Relaxed point defects in BaBi2O6 (P-31m)

Each is one defect in a periodic cell, named by the atoms that it adds and removes. Nearby atoms may have rearranged, and its site needn't be the most stable one. Unless it was free, the lattice is the bulk crystal's, which may come from another functional.

One interstitial F atom (Ba6Bi12FO36, charge +3), loosely relaxed in r2SCAN:
55
Lattice="8.4089 4.8549 0 0 9.7098 0 0 0 11.5613" pbc="T T T"
Ba 2.867 4.911 0.068
Ba 8.133 5.003 0.137
Ba 5.735 9.691 0.147
O 1.741 3.039 1.746
O 5.002 4.913 1.742
O 1.735 6.793 1.701
O 7.286 6.879 1.726
F 2.024 9.774 1.735
O 7.804 9.752 1.739
O 7.334 12.715 1.703
O 4.512 7.904 1.768
O 4.517 11.583 1.762
Bi 5.649 3.283 2.934
Bi 0.011 6.519 2.924
Bi 2.819 1.752 2.987
Bi 0.011 3.297 2.976
Bi 5.631 6.521 2.991
Bi 2.822 8.038 2.98
O 3.423 9.746 4.022
O 1.081 1.875 4.147
O 0.702 4.918 4.138
O 6.319 4.893 4.129
O 1.085 7.914 4.12
O 6.722 11.634 4.147
O 3.955 3.02 4.197
O 3.895 6.715 4.185
O 6.7 7.901 4.185
Ba 5.58 9.817 5.729
Ba 2.826 4.816 5.799
Ba 8.382 14.548 5.797
O 4.638 7.713 7.257
O 1.556 6.727 7.413
O 2.309 9.763 7.4
O 1.718 3.016 7.545
O 4.949 4.722 7.536
O 7.388 6.592 7.549
O 7.622 9.64 7.525
O 7.329 12.753 7.624
O 4.602 11.354 7.777
Bi 2.9 8 8.314
Bi 5.62 6.387 8.653
Bi 8.36 8.047 8.712
Bi 8.289 11.235 8.653
Bi 2.73 1.655 8.753
Bi 5.575 12.905 8.853
O 3.774 6.674 9.67
O 1.296 8.375 9.805
O 1.012 1.822 9.939
O 0.682 4.884 9.863
O 6.608 7.827 9.875
O 3.831 2.91 10.034
O 6.094 4.859 10.025
O 3.26 9.505 10.092
O 6.777 11.621 10.055
O 2.25 8.822 10.807

One interstitial F atom (Ba6Bi12FO36, atomic moments summing to 0.8 μB), loosely relaxed in r2SCAN:
55
Lattice="8.4089 4.8549 0 0 9.7098 0 0 0 11.5613" pbc="T T T"
Ba 8.386 4.9 0.009
Ba 5.598 9.601 0.014
O 1.794 2.115 1.02
O 1.321 3.386 1.346
F 2.158 9.297 1.553
O 4.991 4.771 1.691
O 7.285 6.714 1.692
O 4.484 7.701 1.723
O 4.725 11.458 1.725
O 1.75 6.481 1.829
O 7.458 12.763 1.788
O 7.502 9.75 1.878
Bi 5.628 6.359 2.919
Bi 2.889 11.218 2.909
Bi 5.661 12.887 2.915
Bi 2.837 7.825 3.013
Bi 8.281 8.103 2.971
Bi 8.375 11.301 2.98
O 1.014 1.862 4.022
O 3.906 2.994 4.075
O 6.346 4.794 4.105
O 3.477 9.498 4.067
O 0.616 4.829 4.179
O 3.921 6.48 4.164
O 1.093 7.812 4.158
O 6.575 7.794 4.157
O 6.703 11.588 4.222
Ba 2.796 4.737 5.818
Ba 0.021 9.712 5.791
Ba 5.619 9.699 5.815
O 1.731 2.95 7.445
O 7.344 6.715 7.441
O 4.548 7.84 7.449
O 2.188 9.691 7.437
O 4.959 4.828 7.475
O 1.756 6.667 7.498
O 7.75 9.704 7.497
O 4.548 11.565 7.465
O 7.384 12.726 7.518
Bi 5.623 6.462 8.642
Bi 0.022 3.217 8.667
Bi 0.02 6.458 8.709
Bi 2.821 8.083 8.655
Bi 2.812 11.308 8.666
Bi 5.631 12.924 8.686
O 1.048 1.775 9.808
O 3.873 2.997 9.851
O 0.721 4.825 9.868
O 6.241 4.851 9.893
O 3.927 6.758 9.877
O 6.708 7.815 9.866
O 1.101 7.851 9.889
O 3.483 9.699 9.859
O 6.677 11.52 9.89
Ba 2.966 4.925 11.498

One interstitial F atom (Ba6Bi12FO36, charge +2, atomic moments summing to 0.8 μB), loosely relaxed in r2SCAN:
55
Lattice="8.4089 4.8549 0 0 9.7098 0 0 0 11.5613" pbc="T T T"
O 2.202 2.459 1.078
O 1.33 3.425 1.277
O 4.928 4.727 1.714
O 1.703 6.574 1.715
O 7.314 6.672 1.733
F 2.118 9.533 1.703
O 7.335 12.65 1.694
O 4.476 7.726 1.75
O 7.516 9.667 1.832
O 4.614 11.317 1.833
Bi 5.593 6.325 2.933
Bi 8.361 11.268 2.9
Bi 5.642 12.865 2.925
Bi 2.801 7.813 2.998
Bi 8.211 8.082 3.008
Bi 2.929 11.178 3.031
O 1.066 1.755 3.861
O 3.857 2.969 4.105
O 0.689 4.773 4.082
O 6.312 4.755 4.109
O 1.047 7.785 4.104
O 3.417 9.508 4.113
O 3.879 6.486 4.152
O 6.582 7.716 4.217
O 6.691 11.525 4.162
Ba 2.797 4.797 5.921
Ba 5.657 9.709 5.92
Ba 8.391 14.493 5.867
O 5 4.823 7.443
O 7.389 6.721 7.437
O 4.532 7.814 7.383
O 2.17 9.727 7.436
O 1.746 2.971 7.492
O 1.73 6.702 7.477
O 7.78 9.698 7.524
O 4.546 11.56 7.497
O 7.367 12.69 7.518
Bi 5.646 6.474 8.591
Bi 2.823 8.108 8.612
Bi 0.038 3.214 8.707
Bi 0.026 6.458 8.729
Bi 2.811 11.317 8.7
Bi 5.627 12.929 8.696
O 3.973 6.828 9.83
O 1.064 1.786 9.884
O 3.882 3.001 9.884
O 0.711 4.832 9.91
O 6.2 4.875 9.89
O 1.146 7.823 9.9
O 6.704 7.813 9.856
O 3.484 9.695 9.856
O 6.71 11.584 9.941
Ba 3.011 5.066 11.358
Ba 5.612 9.611 11.47
Ba 8.318 14.479 11.465

One interstitial P atom (Ba6Bi12O36P, charge -3), loosely relaxed in r2SCAN:
55
Lattice="8.4089 4.8549 0 0 9.7098 0 0 0 11.5613" pbc="T T T"
Ba 2.841 5.41 0.018
Ba 5.658 9.678 0.003
O 2.658 10.301 0.902
O 2.144 2.977 0.969
O 4.309 7.622 1.311
O 7.22 6.795 1.353
O 5.091 4.757 1.521
O 4.78 11.546 1.862
O 1.539 6.29 2.024
O 7.328 9.892 2.033
O 7.523 12.865 2.127
Bi 5.554 6.563 2.607
Bi 0.034 3.255 2.72
Bi 2.598 8.048 2.855
Bi 5.626 3.355 3.02
Bi 3.08 11.201 3.03
Bi 8.282 11.243 3.311
O 1.173 1.252 3.648
O 3.863 6.703 3.874
O 6.714 7.706 3.897
O 3.662 3.258 3.964
O 6.136 5.054 4.042
O 3.911 9.687 4.055
O 0.322 4.753 4.515
O 1.102 7.608 4.486
O 6.541 11.825 4.459
Ba 8.097 4.739 5.803
Ba 2.749 5.177 5.753
Ba 6.028 9.468 5.778
O 5.175 4.952 7.076
O 7.263 7.054 7.053
O 4.246 7.84 7.107
O 1.504 6.709 7.522
O 4.771 11.194 7.492
O 1.816 9.76 7.589
O 7.887 9.757 7.672
O 7.341 12.722 7.688
O 2.307 3.22 7.912
Bi 5.622 6.622 8.254
Bi 2.707 8.011 8.542
Bi 3.048 11.153 8.523
Bi 5.54 3.435 8.704
Bi 0.006 3.202 8.844
Bi 8.316 11.335 8.957
O 3.84 6.477 9.439
O 6.536 5.228 9.539
O 6.314 8.124 9.534
O 3.612 9.507 9.686
O 1.235 7.783 10.047
O 0.531 4.92 10.211
O 6.771 11.878 10.25
O 1.308 1.502 10.567
O 3.628 2.252 10.653
Ba 7.954 14.256 11.547
P 2.425 1.838 11.554

One interstitial P atom (Ba6Bi12O36P, charge -1), loosely relaxed in r2SCAN:
55
Lattice="8.4089 4.8549 0 0 9.7098 0 0 0 11.5613" pbc="T T T"
Ba 6.193 9.605 0.009
P 2.945 10.881 0.576
O 2.111 2.423 0.671
O 4.312 11.04 1.231
O 2.151 9.77 1.403
O 5.073 4.919 1.49
O 4.648 7.98 1.6
O 1.879 6.813 1.667
O 7.465 6.822 1.744
O 8.2 9.607 1.717
O 7.439 12.495 1.66
Bi 5.606 6.436 2.768
Bi 2.939 8.232 2.795
Bi 0.217 6.501 2.934
Bi 5.693 12.869 2.953
Bi 8.268 8.114 3.188
Bi 2.816 1.991 3.566
O 3.863 6.685 3.915
O 6.429 4.913 3.96
O 1.223 8.019 4.008
O 6.421 8.039 4.029
O 0.966 4.813 4.092
O 3.475 9.758 4.096
O 6.991 11.477 4.194
O 0.808 1.896 4.416
O 4.054 2.817 4.963
Ba 5.503 9.875 5.889
Ba 8.325 14.325 5.913
Ba 2.891 5.207 5.961
O 4.419 7.599 7.158
O 5.071 4.644 7.277
O 7.311 6.73 7.28
O 1.598 6.949 7.528
O 7.69 9.821 7.461
O 7.207 12.556 7.501
O 1.718 3.297 7.579
O 1.986 9.969 7.551
O 4.542 11.2 7.945
Bi 5.537 6.385 8.417
Bi 8.238 8.135 8.549
Bi 2.609 1.787 8.748
Bi 5.53 12.895 8.724
Bi 2.858 8.159 8.792
Bi 8.387 11.372 8.784
O 3.845 6.34 9.62
O 6.418 7.912 9.611
O 6.345 4.872 9.678
O 0.763 1.845 9.765
O 3.705 3.264 9.786
O 0.363 4.798 9.974
O 6.656 11.703 10.035
O 1.04 7.724 10.088
O 3.115 10.318 10.703
Ba 8.135 4.736 11.533
Ba 2.679 4.993 11.49

One interstitial P atom (Ba6Bi12O36P, charge +1), loosely relaxed in r2SCAN:
55
Lattice="8.4089 4.8549 0 0 9.7098 0 0 0 11.5613" pbc="T T T"
Ba 6.105 9.62 0.036
P 2.921 11.045 1.001
O 2.034 2.595 1.209
O 7.489 6.711 1.427
O 4.987 4.752 1.479
O 8.334 9.569 1.513
O 4.36 11.289 1.514
O 7.185 12.296 1.543
O 4.57 7.921 1.591
O 1.73 6.996 1.657
O 2.194 9.896 1.768
Bi 5.715 6.416 2.63
Bi 0.287 3.023 2.752
Bi 5.539 12.82 2.793
Bi 0.107 6.374 2.898
Bi 2.921 8.198 2.945
O 6.499 4.779 3.72
O 6.824 7.833 3.751
O 4.054 6.683 3.926
O 0.866 4.687 3.998
O 6.72 11.438 4.025
O 1.02 1.642 4.118
O 3.963 3.122 4.103
O 1.197 7.732 4.16
O 3.583 9.593 4.353
Bi 2.823 1.649 5.262
Ba 5.928 9.262 5.722
Ba 2.8 5.394 5.848
Ba 8.106 14.309 5.788
O 5.036 4.702 7.242
O 7.259 6.834 7.187
O 4.384 7.606 7.19
O 2.038 10.108 7.249
O 7.858 9.821 7.377
O 1.788 3.216 7.498
O 1.603 7.016 7.495
O 7.25 12.58 7.474
O 4.495 11.321 7.658
Bi 5.548 6.405 8.447
Bi 8.305 8.122 8.511
Bi 5.547 12.904 8.64
Bi 2.844 8.206 8.72
Bi 8.402 11.354 8.746
Bi 2.662 1.76 8.761
O 6.484 7.947 9.568
O 0.807 1.773 9.718
O 6.354 4.866 9.655
O 3.866 6.537 9.674
O 3.743 3.248 9.765
O 0.438 4.772 9.91
O 6.626 11.63 9.934
O 1.106 7.647 10.065
O 3.029 10.57 11.105
Ba 2.638 5.11 11.494
Ba 8.261 14.293 11.515

One interstitial P atom (Ba6Bi12O36P, charge +3), loosely relaxed in r2SCAN:
55
Lattice="8.4089 4.8549 0 0 9.7098 0 0 0 11.5613" pbc="T T T"
Ba 7.964 14.065 0.051
P 2.149 1.691 0.395
O 3.638 11.622 0.405
O 1.57 2.921 1.218
O 1.777 10.133 1.176
O 7.258 6.607 1.638
O 1.573 6.855 1.615
O 7.754 9.615 1.639
O 4.413 7.879 1.764
O 6.953 12.362 1.808
O 4.949 4.714 1.985
Bi 8.406 7.972 2.76
Bi 5.596 6.508 2.94
Bi 8.359 11.17 2.911
Bi 2.73 7.902 3.026
Bi 3.061 11.327 3.132
Bi 5.812 3.392 3.416
O 0.873 4.708 3.88
O 1.158 1.896 3.982
O 6.676 7.959 3.989
O 3.832 6.53 4.122
O 0.929 7.803 4.077
O 6.558 5.082 4.239
O 3.256 9.504 4.224
O 6.784 11.469 4.309
O 4.129 2.97 4.496
Ba 5.658 9.61 5.877
Ba 0.255 9.814 5.892
Ba 2.679 4.814 5.951
O 5.044 4.93 7.301
O 7.46 12.768 7.412
O 1.791 6.781 7.51
O 7.4 6.833 7.46
O 4.529 7.878 7.469
O 7.847 9.782 7.472
O 4.609 11.521 7.457
O 1.704 2.869 7.745
O 2.119 9.78 7.713
Bi 5.68 3.313 8.487
Bi 5.644 6.501 8.592
Bi 0.061 6.553 8.686
Bi 8.366 8.212 8.728
Bi 2.863 8.104 8.759
Bi 3.006 11.319 8.808
O 3.902 3.284 9.642
O 6.302 4.898 9.746
O 0.693 4.895 9.93
O 3.987 6.732 9.882
O 6.718 7.841 9.92
O 3.719 9.676 9.881
O 6.729 11.72 9.852
O 1.163 7.823 9.975
O 1.496 1.737 10.538
Ba 2.972 5.024 11.555
Ba 5.707 9.801 11.552

One interstitial P atom (Ba6Bi12O36P, charge +5), loosely relaxed in r2SCAN:
55
Lattice="8.4089 4.8549 0 0 9.7098 0 0 0 11.5613" pbc="T T T"
P 3.392 9.71 0.672
O 4.1 10.986 1.242
O 4.113 8.444 1.253
O 2.021 9.704 1.459
O 7.34 12.599 1.638
O 1.764 2.99 1.745
O 7.304 6.856 1.654
O 8.052 9.709 1.656
O 5.045 4.857 1.76
O 1.802 6.685 1.757
Bi 0.036 6.441 2.94
Bi 2.738 1.679 2.965
Bi 0.027 3.278 2.96
Bi 5.803 6.401 3.009
Bi 2.75 8.023 2.967
Bi 5.8 13 2.972
O 3.994 2.976 3.944
O 4 6.739 3.979
O 3.424 9.709 3.979
O 6.629 11.425 4.015
O 1.035 1.823 4.128
O 1.03 7.906 4.109
O 6.655 7.949 4.08
O 6.496 4.833 4.157
O 0.658 4.865 4.179
Ba 2.749 4.84 5.872
Ba 5.634 9.701 5.895
Ba 0.19 9.725 6.009
O 7.326 12.664 7.339
O 1.737 2.929 7.445
O 4.918 4.873 7.378
O 7.297 6.771 7.357
O 7.809 9.707 7.393
O 1.775 6.751 7.488
O 4.492 11.495 7.537
O 4.529 8.001 7.658
O 2.216 9.7 7.919
Bi 5.621 3.252 8.552
Bi 5.616 6.455 8.601
Bi 8.4 8.08 8.594
Bi 8.401 11.335 8.588
Bi 2.81 1.76 8.796
Bi 2.804 7.949 8.851
O 6.256 4.834 9.744
O 6.717 11.676 9.798
O 3.957 3.06 9.905
O 0.507 4.854 9.871
O 6.779 7.656 9.876
O 1.102 1.96 9.953
O 3.944 6.627 9.95
O 1.061 7.774 9.959
O 3.35 9.703 10.724
Ba 6.377 9.696 11.343
Ba 8.161 4.91 11.403
Ba 2.694 4.826 11.504

One interstitial P atom (Ba6Bi12O36P, charge -2, atomic moments summing to 0.9 μB), loosely relaxed in r2SCAN:
55
Lattice="8.4089 4.8549 0 0 9.7098 0 0 0 11.5613" pbc="T T T"
Ba 6.123 9.776 0.005
Ba 2.782 4.94 0.074
Ba 7.887 4.916 0.091
O 3.91 8.304 0.574
O 2.123 10.025 1.042
O 5.167 4.721 1.379
O 7.5 6.804 1.719
O 4.632 11.44 1.66
O 7.444 12.497 1.651
O 1.838 3.122 1.892
O 1.764 6.352 2.025
O 7.672 9.607 2
Bi 5.679 12.963 2.741
Bi 5.552 6.541 2.851
Bi 2.94 11.369 2.904
Bi 0.05 3.131 3.098
Bi 0.004 6.381 3.079
Bi 2.763 8.018 3.19
O 3.933 3.185 3.937
O 6.346 4.875 3.883
O 1.182 1.641 4.102
O 6.625 11.642 4.122
O 3.675 9.932 4.159
O 6.8 7.662 4.306
O 0.914 7.871 4.251
O 0.516 4.765 4.395
O 3.84 6.712 4.41
Ba 2.782 4.782 5.787
Ba 8.151 4.818 5.807
Ba 5.858 9.725 5.792
O 1.731 6.761 7.222
O 5.032 4.806 7.256
O 7.141 12.515 7.337
O 4.687 7.936 7.415
O 7.396 6.765 7.51
O 4.365 11.351 7.582
O 1.65 3.108 7.665
O 1.888 9.818 7.698
O 7.678 9.75 7.738
Bi 2.834 7.987 8.425
Bi 5.609 6.403 8.545
Bi 5.497 12.875 8.549
Bi 2.666 1.685 8.827
Bi 8.401 11.417 8.826
Bi 8.323 8.124 8.875
O 3.787 6.407 9.586
O 6.292 4.783 9.658
O 3.74 3.21 9.765
O 6.472 11.679 9.919
O 0.957 1.798 10.026
O 6.548 7.672 9.956
O 0.405 4.75 10.241
O 3.524 10.022 10.408
O 1.723 8.346 10.802
P 2.814 9.149 11.523

One interstitial P atom (Ba6Bi12O36P, atomic moments summing to 0.8 μB), loosely relaxed in r2SCAN:
55
Lattice="8.4089 4.8549 0 0 9.7098 0 0 0 11.5613" pbc="T T T"
Ba 6.122 9.745 0.01
Ba 2.768 4.885 0.078
Ba 7.888 5.028 0.105
O 3.927 8.151 0.436
O 2.12 9.842 0.883
O 5.109 4.829 1.577
O 7.381 12.562 1.615
O 4.567 11.457 1.712
O 1.742 3.028 1.843
O 7.311 6.895 1.793
O 1.766 6.496 1.853
O 7.765 9.672 1.92
Bi 5.672 12.935 2.8
Bi 2.889 1.729 2.994
Bi 0.059 6.473 2.99
Bi 2.883 8.035 3.01
Bi 0.002 3.238 3.122
Bi 5.616 6.424 3.095
O 3.931 3.206 4.011
O 6.46 4.779 4.016
O 1.04 7.981 4.068
O 6.69 11.616 4.093
O 1.116 1.795 4.181
O 3.494 9.929 4.214
O 0.581 4.878 4.323
O 3.838 6.63 4.352
O 6.744 7.795 4.355
Ba 5.793 9.869 5.85
Ba 2.7 4.72 5.87
Ba 8.377 14.443 5.876
O 1.732 6.881 7.175
O 4.962 4.849 7.304
O 7.11 12.514 7.328
O 7.388 6.712 7.514
O 4.684 8.075 7.585
O 4.321 11.428 7.56
O 1.642 3.005 7.655
O 7.727 9.705 7.676
O 1.981 9.706 7.844
Bi 2.823 7.941 8.475
Bi 5.492 3.188 8.558
Bi 5.613 6.406 8.566
Bi 8.347 11.37 8.821
Bi 2.703 1.682 8.882
Bi 8.323 8.086 8.856
O 3.724 6.42 9.559
O 6.229 4.784 9.722
O 3.769 3.185 9.825
O 6.455 11.629 9.883
O 0.985 1.787 10.046
O 6.582 7.616 9.99
O 0.392 4.723 10.212
O 3.604 9.891 10.285
O 1.812 8.252 10.517
P 2.863 9.026 11.39

One interstitial P atom (Ba6Bi12O36P, charge +2, atomic moments summing to 0.9 μB), loosely relaxed in r2SCAN:
55
Lattice="8.4089 4.8549 0 0 9.7098 0 0 0 11.5613" pbc="T T T"
Ba 2.662 4.874 0.048
Ba 8.105 4.815 0.064
Ba 6.294 9.848 0.105
O 2.064 7.595 0.364
P 2.992 8.779 0.382
O 4.298 8.466 1.104
O 2.238 9.896 1.206
O 5.022 4.863 1.636
O 7.395 6.99 1.587
O 1.887 3.032 1.732
O 4.704 11.525 1.698
O 8.292 9.892 1.812
O 7.475 12.623 1.972
Bi 2.936 11.284 2.795
Bi 0.171 3.211 2.944
Bi 5.599 3.305 2.925
Bi 5.712 6.545 2.942
Bi 2.692 7.849 3.207
Bi 8.191 11.246 3.409
O 1.14 1.619 3.925
O 3.836 3.034 4.037
O 3.411 9.651 3.991
O 6.407 4.882 4.057
O 6.864 7.958 4.136
O 0.758 4.769 4.304
O 6.372 11.473 4.265
O 4.069 6.825 4.423
O 0.949 7.69 4.493
Ba 2.88 4.751 5.88
Ba 8.396 4.986 5.899
Ba 5.402 9.526 5.867
O 7.183 12.675 7.329
O 7.617 9.645 7.436
O 1.622 2.97 7.534
O 4.924 4.889 7.487
O 1.714 6.607 7.486
O 7.225 6.727 7.532
O 4.393 11.543 7.535
O 4.464 7.951 7.734
O 2.22 9.693 7.736
Bi 8.277 11.318 8.507
Bi 5.53 3.237 8.634
Bi 8.295 8.099 8.718
Bi 2.701 1.699 8.785
Bi 5.539 6.457 8.774
Bi 2.667 7.941 8.806
O 0.759 8.019 9.623
O 6.596 11.573 9.781
O 3.822 3.001 9.947
O 6.165 4.801 9.9
O 0.469 4.912 9.885
O 3.744 6.508 9.887
O 0.984 1.856 9.964
O 6.633 7.784 9.991
O 3.267 9.365 10.499

One interstitial P atom (Ba6Bi12O36P, charge +4, atomic moments summing to 0.9 μB), loosely relaxed in r2SCAN:
55
Lattice="8.4089 4.8549 0 0 9.7098 0 0 0 11.5613" pbc="T T T"
Ba 7.93 14.053 0.018
P 2.204 1.49 0.604
O 3.704 11.373 0.838
O 1.613 2.727 1.418
O 1.769 9.922 1.373
O 1.559 6.831 1.464
O 4.425 7.816 1.523
O 7.846 9.59 1.632
O 7.243 6.566 1.719
O 6.967 12.297 1.762
O 4.912 4.663 2.006
Bi 2.704 8.119 2.67
Bi 0.047 6.34 2.863
Bi 5.478 6.528 2.907
Bi 8.3 7.976 2.858
Bi 2.967 1.848 3.271
Bi 5.942 3.43 3.377
O 0.966 8.027 3.813
O 0.881 4.713 3.9
O 3.675 6.716 3.943
O 3.484 9.651 3.889
O 6.525 8.032 3.956
O 1.063 1.92 4.135
O 6.456 5.165 4.287
O 6.959 11.591 4.348
O 4.266 2.942 4.536
Ba 5.615 9.716 5.84
Ba 2.731 4.98 5.918
Ba 0.206 9.675 5.915
O 4.993 4.89 7.338
O 7.391 6.808 7.387
O 4.518 7.89 7.429
O 7.835 9.826 7.392
O 7.389 12.743 7.425
O 1.74 6.865 7.454
O 4.562 11.554 7.492
O 1.773 2.936 7.832
O 2.086 9.797 7.751
Bi 5.628 6.501 8.549
Bi 5.647 3.298 8.551
Bi 8.329 8.241 8.604
Bi 0.052 6.564 8.673
Bi 2.87 8.098 8.757
Bi 3.003 11.291 8.865
O 6.269 4.917 9.745
O 3.947 6.66 9.818
O 3.976 3.104 9.872
O 0.633 4.88 9.889
O 6.731 7.82 9.85
O 3.762 9.641 9.894
O 6.762 11.744 9.887
O 1.168 7.817 9.964
O 1.63 1.564 10.758
Ba 2.898 4.988 11.513
Ba 5.826 9.774 11.516

One interstitial Ni atom (Ba6Bi12NiO36, charge +2, atomic moments summing to 1.9 μB), loosely relaxed in r2SCAN:
55
Lattice="8.4089 4.8549 0 0 9.7098 0 0 0 11.5613" pbc="T T T"
O 4.526 7.843 1.653
O 7.759 9.711 1.656
O 4.533 11.567 1.66
O 1.778 3.077 1.769
O 4.851 4.849 1.779
O 7.498 6.421 1.838
O 1.778 6.622 1.792
O 1.81 9.703 1.844
O 7.508 13 1.851
Bi 2.811 1.624 2.885
Bi 0.003 3.246 2.881
Bi 5.591 6.477 2.885
Bi 2.816 8.083 2.891
Bi 8.404 11.314 2.894
Bi 5.595 12.936 2.891
Ni 8.407 14.562 2.888
O 0.899 1.56 3.924
O 6.597 4.857 3.931
O 0.908 8.14 3.937
O 6.629 7.938 3.985
O 3.556 9.711 3.997
O 6.628 11.483 4.006
O 3.873 2.993 4.115
O 0.648 4.849 4.119
O 3.881 6.718 4.123
Ba 5.608 9.698 5.836
Ba 2.801 4.857 5.882
Ba 8.403 14.557 6.067
O 1.71 2.959 7.429
O 4.994 4.85 7.433
O 1.705 6.751 7.442
O 7.309 6.755 7.459
O 4.53 7.854 7.466
O 2.179 9.706 7.475
O 7.75 9.711 7.469
O 4.537 11.556 7.473
O 7.317 12.67 7.472
Bi 2.806 1.622 8.666
Bi 0.002 3.242 8.662
Bi 5.594 6.477 8.663
Bi 2.812 8.085 8.673
Bi 8.404 11.318 8.675
Bi 5.6 12.938 8.669
O 1.089 1.89 9.864
O 3.868 3.005 9.861
O 0.656 4.849 9.869
O 6.226 4.854 9.861
O 3.876 6.707 9.87
O 1.096 7.806 9.877
O 6.702 7.808 9.896
O 3.413 9.71 9.903
O 6.695 11.6 9.906
Ba 0.002 0.004 11.269
Ba 2.799 4.861 11.5
Ba 5.605 9.703 11.455

One interstitial Ni atom (Ba6Bi12NiO36, charge +4), loosely relaxed in r2SCAN:
55
Lattice="8.4089 4.8549 0 0 9.7098 0 0 0 11.5613" pbc="T T T"
Ni 2.795 1.617 0.006
Ba 8.178 4.736 0.017
Ba 2.811 5.108 0.016
Ba 5.824 9.579 0.016
O 1.934 2.839 1.28
O 2.174 9.97 1.279
O 4.287 11.469 1.275
O 1.622 6.919 1.535
O 7.985 9.7 1.531
O 7.214 12.508 1.528
O 4.988 4.865 1.647
O 7.312 6.739 1.648
O 4.531 7.821 1.649
Bi 2.802 1.617 2.82
Bi 5.653 3.264 2.805
Bi 2.812 8.042 2.805
Bi 8.377 8.111 2.801
Bi 8.405 11.328 2.837
Bi 5.608 6.474 2.913
O 1.081 1.906 3.945
O 3.919 2.968 3.938
O 3.415 9.689 3.942
O 0.772 4.845 3.961
O 6.332 4.827 4.034
O 3.824 6.673 4.039
O 1.032 7.945 3.966
O 6.68 7.92 4.033
O 6.614 11.477 3.969
Ba 0.011 0.006 5.812
Ba 2.802 4.847 5.816
Ba 5.597 9.711 5.813
O 1.679 2.972 7.631
O 1.791 6.685 7.587
O 2.191 9.679 7.638
O 7.697 9.678 7.579
O 4.531 11.628 7.634
O 7.339 12.781 7.583
O 4.838 4.845 7.652
O 7.397 6.625 7.655
O 4.578 7.968 7.66
Bi 2.798 1.62 8.739
Bi 8.408 11.332 8.701
Bi 5.598 6.479 8.774
Bi 2.803 8.062 8.827
Bi 8.383 8.112 8.816
Bi 5.638 12.961 8.816
O 0.629 4.867 9.966
O 1.078 7.819 9.973
O 6.699 11.584 9.965
O 6.015 4.85 10.08
O 3.986 6.922 10.089
O 6.808 7.648 10.082
O 1.301 1.759 10.274
O 3.672 2.841 10.273
O 3.422 9.957 10.273

One interstitial Ni atom (Ba6Bi12NiO36), loosely relaxed in r2SCAN:
55
Lattice="8.4089 4.8549 0 0 9.7098 0 0 0 11.5613" pbc="T T T"
Ba 8.095 4.925 0.023
Ba 6.123 9.587 0.029
Ba 2.764 4.838 0.057
Ni 3.05 10.095 0.263
O 4.059 11.149 1.298
O 5.131 5.057 1.364
O 7.404 6.948 1.605
O 7.561 12.636 1.589
O 4.608 8.031 1.699
O 2.028 9.721 1.692
O 7.961 9.759 1.747
O 1.886 6.649 1.802
O 1.81 3.105 1.888
Bi 5.607 12.904 2.622
Bi 5.674 6.492 2.763
Bi 2.907 8.072 2.935
Bi 0.035 3.293 3.002
Bi 0.093 6.536 2.965
Bi 2.781 1.636 3.069
O 6.346 4.825 3.83
O 3.967 6.638 4.034
O 6.67 7.849 4.092
O 1.189 7.919 4.146
O 3.513 9.671 4.136
O 6.776 11.639 4.076
O 0.987 1.775 4.155
O 3.893 2.906 4.205
O 0.64 4.89 4.238
Ba 8.232 4.776 5.718
Ba 2.848 4.859 5.727
Ba 5.724 9.82 5.706
O 4.992 4.839 7.368
O 7.328 6.729 7.414
O 1.742 3.029 7.485
O 4.524 7.959 7.516
O 7.726 9.717 7.518
O 4.533 11.481 7.511
O 7.327 12.647 7.468
O 1.747 6.648 7.555
O 2.084 9.691 7.595
Bi 5.585 6.469 8.591
Bi 5.583 12.93 8.637
Bi 2.783 1.649 8.691
Bi 2.783 8.066 8.724
Bi 8.398 8.078 8.654
Bi 8.405 11.323 8.724
O 3.841 3.079 9.83
O 6.241 4.852 9.774
O 1.059 1.867 9.904
O 3.868 6.668 9.85
O 6.688 7.742 9.86
O 1.059 7.884 9.932
O 6.661 11.609 9.901
O 0.537 4.832 9.961
O 3.44 9.768 10.055

One interstitial Ni atom (Ba6Bi12NiO36, charge -2, atomic moments summing to 1.9 μB), loosely relaxed in r2SCAN:
55
Lattice="8.4089 4.8549 0 0 9.7098 0 0 0 11.5613" pbc="T T T"
Ba 2.761 4.999 0.049
Ba 6.001 9.5 0.019
Ni 3.302 11.023 0.034
O 2.249 10.206 1.316
O 5.072 4.846 1.512
O 4.602 7.782 1.515
O 4.462 11.637 1.563
O 7.425 6.767 1.676
O 7.411 12.663 1.73
O 1.61 6.506 1.795
O 1.776 3.238 1.931
O 7.658 9.682 1.915
Bi 5.636 3.265 2.795
Bi 5.61 6.489 2.78
Bi 2.77 8.137 2.813
Bi 2.81 1.718 3.011
Bi 8.394 8.069 3.048
Bi 8.391 11.29 3.072
O 6.347 4.877 3.945
O 3.898 3.215 4.016
O 3.909 6.695 3.977
O 1.022 1.729 4.145
O 6.613 7.799 4.115
O 3.604 9.907 4.113
O 6.548 11.579 4.102
O 0.519 4.786 4.34
O 1.022 7.709 4.315
Ba 2.824 5.074 5.766
Ba 5.656 9.695 5.808
Ba 8.231 14.433 5.839
O 5.069 4.979 7.252
O 7.344 6.879 7.252
O 1.838 3.126 7.499
O 4.448 7.958 7.487
O 7.781 9.793 7.481
O 4.437 11.331 7.527
O 1.732 6.651 7.637
O 1.956 9.589 7.602
O 7.336 12.676 7.606
Bi 5.64 6.513 8.506
Bi 0.013 3.263 8.564
Bi 2.716 11.267 8.62
Bi 5.541 3.261 8.787
Bi 2.789 8.048 8.803
Bi 8.382 11.33 8.812
O 0.878 1.71 9.696
O 6.63 7.977 9.663
O 6.421 5.079 9.776
O 3.943 6.633 9.835
O 0.623 4.765 9.937
O 1.142 7.736 10.088
O 3.352 9.719 10.062
O 6.763 11.574 10.082
O 3.498 2.636 10.321
Ba 8.267 4.802 11.55
